Relaxed structures: I41/amd Sn(110) on P63/mmc CrSb(10-11)

8 cells of Sn(110) on 4 of CrSb(10-11), with [1-10] along [1-210]; the film is strained by +3.2% and +0.8% in the plane and −1.2% along its normal. The learned potential PET-MAD placed the film on the substrate, for up to three pairs of terminations. DFT then relaxed up to 6 Å on each side of the interface, with the rest of the substrate held and the rest of the film rigid, and the same atoms of each slab alone.

The interface (Cr32Sb32Sn48), relaxed in r2SCAN+rVV10:
112
Lattice="-8.3219 0 0 0 -13.1523 0 0 0 35.84" pbc="T T F"
Sb -6.241 -12.008 6.879
Sb -2.08 -12.008 6.879
Sb -4.161 -5.432 6.879
Sb 0 -5.432 6.879
Cr -4.161 -10.199 7.13
Cr 0 -10.199 7.13
Cr -6.241 -3.623 7.13
Cr -2.08 -3.623 7.13
Sb -6.241 -8.391 7.382
Sb -2.08 -8.391 7.382
Sb -4.161 -1.814 7.382
Sb 0 -1.814 7.382
Cr -4.161 -12.5 8.638
Cr 0 -12.5 8.638
Cr -6.241 -5.924 8.638
Cr -2.08 -5.924 8.638
Sb -4.161 -10.033 9.894
Sb 0 -10.033 9.894
Sb -6.241 -3.457 9.894
Sb -2.08 -3.457 9.894
Cr -6.241 -8.225 10.145
Cr -2.08 -8.225 10.145
Cr -4.161 -1.648 10.145
Cr 0 -1.648 10.145
Sb -6.241 -12.992 10.396
Sb -2.08 -12.992 10.396
Sb -4.161 -6.416 10.396
Sb 0 -6.416 10.396
Cr -6.241 -10.525 11.652
Cr -2.08 -10.525 11.652
Cr -4.161 -3.949 11.652
Cr 0 -3.949 11.652
Sb -6.243 -8.082 12.918
Sb -2.083 -8.087 12.923
Sb -4.164 -1.511 12.932
Sb 0.001 -1.516 12.936
Cr -4.16 -6.262 13.145
Cr -0.004 -6.266 13.14
Cr -6.244 -12.845 13.171
Cr -2.08 -12.844 13.165
Sb -4.163 -11.043 13.404
Sb 0.001 -11.04 13.4
Sb -6.243 -4.453 13.401
Sb -2.08 -4.449 13.394
Cr -8.318 -8.598 14.678
Cr -4.169 -8.595 14.677
Cr -6.236 -2.012 14.708
Cr -2.09 -2.011 14.703
Sb -6.243 -12.673 15.933
Sb -2.083 -12.665 15.915
Sb -4.17 -6.12 15.867
Sb -0.008 -6.141 15.856
Cr -4.162 -10.879 16.195
Cr -0.003 -10.869 16.18
Cr -6.267 -4.312 16.226
Cr -2.072 -4.312 16.212
Sb -6.237 -9.077 16.514
Sb -2.091 -9.058 16.496
Sb -0.004 -2.421 16.514
Sb -4.166 -2.488 16.556
Cr -0.027 -13.12 17.689
Cr -6.221 -6.586 17.705
Cr -2.115 -6.566 17.705
Cr -4.141 -0.023 17.675
Sn 0 -4.591 18.644
Sn -4.238 -4.611 18.767
Sn -0.029 -10.667 19
Sn -4.101 -10.801 19.061
Sn -4.134 -7.867 19.24
Sn -0.025 -7.736 19.183
Sn -6.269 -0.046 19.522
Sn -2.06 -0.051 19.617
Sn -8.26 -2.15 20.556
Sn -4.213 -1.817 20.679
Sn -2.221 -4.188 21.135
Sn -6.266 -4.561 21.217
Sn -6.328 -10.842 21.293
Sn -6.271 -7.667 21.291
Sn -2.019 -7.243 21.318
Sn -1.952 -10.735 21.362
Sn -0.039 -8.847 23.349
Sn -8.302 -5.589 23.326
Sn -0.007 -12.204 23.373
Sn -4.194 -10.691 23.412
Sn -4.193 -7.398 23.449
Sn -4.224 -4.157 23.415
Sn -0.024 -2.302 23.494
Sn -4.17 -0.749 23.484
Sn -6.033 -12.415 25.375
Sn -1.872 -10.771 25.375
Sn -6.033 -9.127 25.375
Sn -1.872 -7.483 25.375
Sn -6.033 -5.839 25.375
Sn -1.872 -4.195 25.375
Sn -6.033 -2.551 25.375
Sn -1.872 -0.907 25.375
Sn -3.914 -12.1 27.51
Sn -8.075 -10.456 27.51
Sn -3.914 -8.812 27.51
Sn -8.075 -7.168 27.51
Sn -3.914 -5.524 27.51
Sn -8.075 -3.88 27.51
Sn -3.914 -2.236 27.51
Sn -8.075 -0.592 27.51
Sn -1.628 -12.234 29.386
Sn -5.789 -10.59 29.386
Sn -1.628 -8.946 29.386
Sn -5.789 -7.302 29.386
Sn -1.628 -5.658 29.386
Sn -5.789 -4.014 29.386
Sn -1.628 -2.37 29.386
Sn -5.789 -0.726 29.386

The strained slab of I41/amd Sn(110) alone (Sn48), relaxed in r2SCAN+rVV10:
48
Lattice="-8.3219 0 0 0 -13.1523 0 0 0 23.04" pbc="T T F"
Sn -4.4 -12.463 6.377
Sn -0.239 -10.82 6.378
Sn -4.4 -9.176 6.379
Sn -0.24 -7.533 6.378
Sn -4.4 -5.887 6.378
Sn -0.239 -4.244 6.379
Sn -4.4 -2.6 6.378
Sn -0.239 -0.956 6.379
Sn -2.092 -12.573 8.264
Sn -6.253 -10.928 8.265
Sn -2.091 -9.285 8.265
Sn -6.253 -7.639 8.264
Sn -2.092 -5.997 8.264
Sn -6.253 -4.351 8.264
Sn -2.092 -2.709 8.265
Sn -6.252 -1.063 8.263
Sn -0.011 -12.266 10.54
Sn -4.172 -10.62 10.54
Sn -0.01 -8.976 10.539
Sn -4.171 -7.332 10.539
Sn -0.011 -5.69 10.54
Sn -4.172 -4.044 10.539
Sn -0.011 -2.4 10.539
Sn -4.171 -0.756 10.539
Sn -6.016 -12.44 12.518
Sn -1.855 -10.796 12.518
Sn -6.016 -9.152 12.518
Sn -1.855 -7.508 12.518
Sn -6.016 -5.864 12.518
Sn -1.855 -4.22 12.518
Sn -6.016 -2.576 12.518
Sn -1.855 -0.932 12.518
Sn -3.897 -12.125 14.653
Sn -8.058 -10.481 14.653
Sn -3.897 -8.837 14.653
Sn -8.058 -7.193 14.653
Sn -3.897 -5.548 14.653
Sn -8.058 -3.905 14.653
Sn -3.897 -2.261 14.653
Sn -8.058 -0.616 14.653
Sn -1.611 -12.259 16.529
Sn -5.772 -10.615 16.529
Sn -1.611 -8.971 16.529
Sn -5.772 -7.327 16.529
Sn -1.611 -5.683 16.529
Sn -5.772 -4.039 16.529
Sn -1.611 -2.395 16.529
Sn -5.772 -0.751 16.529

The interface (Cr32Sb32Sn48), relaxed in r2SCAN+rVV10:
112
Lattice="-8.3219 0 0 0 -13.1523 0 0 0 38.4" pbc="T T F"
Cr -4.161 -7.898 7.655
Cr 0 -7.898 7.655
Cr -6.241 -1.322 7.655
Cr -2.08 -1.322 7.655
Sb -6.241 -12.008 8.911
Sb -2.08 -12.008 8.911
Sb -4.161 -5.432 8.911
Sb 0 -5.432 8.911
Cr -4.161 -10.199 9.162
Cr 0 -10.199 9.162
Cr -6.241 -3.623 9.162
Cr -2.08 -3.623 9.162
Sb -6.241 -8.391 9.413
Sb -2.08 -8.391 9.413
Sb -4.161 -1.814 9.413
Sb 0 -1.814 9.413
Cr -4.161 -12.5 10.669
Cr 0 -12.5 10.669
Cr -6.241 -5.924 10.669
Cr -2.08 -5.924 10.669
Sb -4.161 -10.033 11.925
Sb 0 -10.033 11.925
Sb -6.241 -3.457 11.925
Sb -2.08 -3.457 11.925
Cr -6.241 -8.225 12.176
Cr -2.08 -8.225 12.176
Cr -4.161 -1.648 12.176
Cr 0 -1.648 12.176
Sb -6.241 -12.992 12.428
Sb -2.08 -12.992 12.428
Sb -4.161 -6.416 12.428
Sb 0 -6.416 12.428
Cr -6.241 -10.531 13.694
Cr -2.077 -10.529 13.692
Cr -4.152 -3.961 13.701
Cr -0.005 -3.961 13.696
Sb -6.232 -8.074 14.944
Sb -2.074 -8.071 14.939
Sb -8.317 -1.498 14.935
Sb -4.152 -1.51 14.958
Cr -6.231 -12.847 15.171
Cr -2.082 -12.847 15.182
Cr -8.315 -6.275 15.196
Cr -4.158 -6.27 15.195
Sb -6.243 -4.47 15.445
Sb -8.321 -11.038 15.455
Sb -4.155 -11.04 15.451
Sb -2.07 -4.48 15.482
Cr -8.317 -8.581 16.695
Cr -4.145 -8.581 16.699
Cr -6.261 -2.017 16.708
Cr -2.045 -2.013 16.717
Sb -2.002 -12.664 17.923
Sb -6.293 -12.647 17.895
Sb -8.302 -6.153 17.982
Sb -4.138 -6.133 17.97
Cr -4.142 -10.874 18.231
Cr -6.249 -4.399 18.211
Cr -8.315 -10.873 18.293
Cr -2.052 -4.378 18.297
Sb -6.228 -9.113 18.445
Sb -4.161 -2.654 18.422
Sb -2.071 -9.091 18.464
Sb -8.305 -2.58 18.534
Sn -4.188 -0.105 19.844
Sn -6.159 -6.779 20.256
Sn -2.031 -6.732 20.288
Sn -8.228 -0.077 20.253
Sn -6.123 -3.769 20.888
Sn -4.087 -10.238 20.971
Sn -8.263 -10.039 21.005
Sn -2.076 -3.603 20.984
Sn -1.973 -11.645 22.292
Sn -5.914 -1.154 22.277
Sn -2.91 -1.243 22.438
Sn -3.965 -7.751 22.506
Sn -8.241 -7.413 22.525
Sn -6.205 -11.26 22.605
Sn -8.261 -4.424 22.795
Sn -4.163 -4.804 22.862
Sn -6.12 -6.745 24.733
Sn -1.934 -8.18 24.756
Sn -6.193 -3.299 24.829
Sn -1.98 -4.908 24.945
Sn -1.951 -11.349 25.109
Sn -6.101 -9.79 25.087
Sn -2.01 -1.733 25.132
Sn -6.188 -0.131 25.114
Sn -7.995 -11.659 26.91
Sn -3.834 -10.014 26.91
Sn -7.995 -8.371 26.91
Sn -3.834 -6.726 26.91
Sn -7.995 -5.082 26.91
Sn -3.834 -3.438 26.91
Sn -7.995 -1.794 26.91
Sn -3.834 -0.15 26.91
Sn -1.715 -12.988 29.045
Sn -5.876 -11.343 29.045
Sn -1.715 -9.699 29.045
Sn -5.876 -8.055 29.045
Sn -1.715 -6.411 29.045
Sn -5.876 -4.767 29.045
Sn -1.715 -3.123 29.045
Sn -5.876 -1.479 29.045
Sn -7.751 -13.122 30.921
Sn -3.59 -11.478 30.921
Sn -7.751 -9.834 30.921
Sn -3.59 -8.19 30.921
Sn -7.751 -6.546 30.921
Sn -3.59 -4.902 30.921
Sn -7.751 -3.258 30.921
Sn -3.59 -1.614 30.921
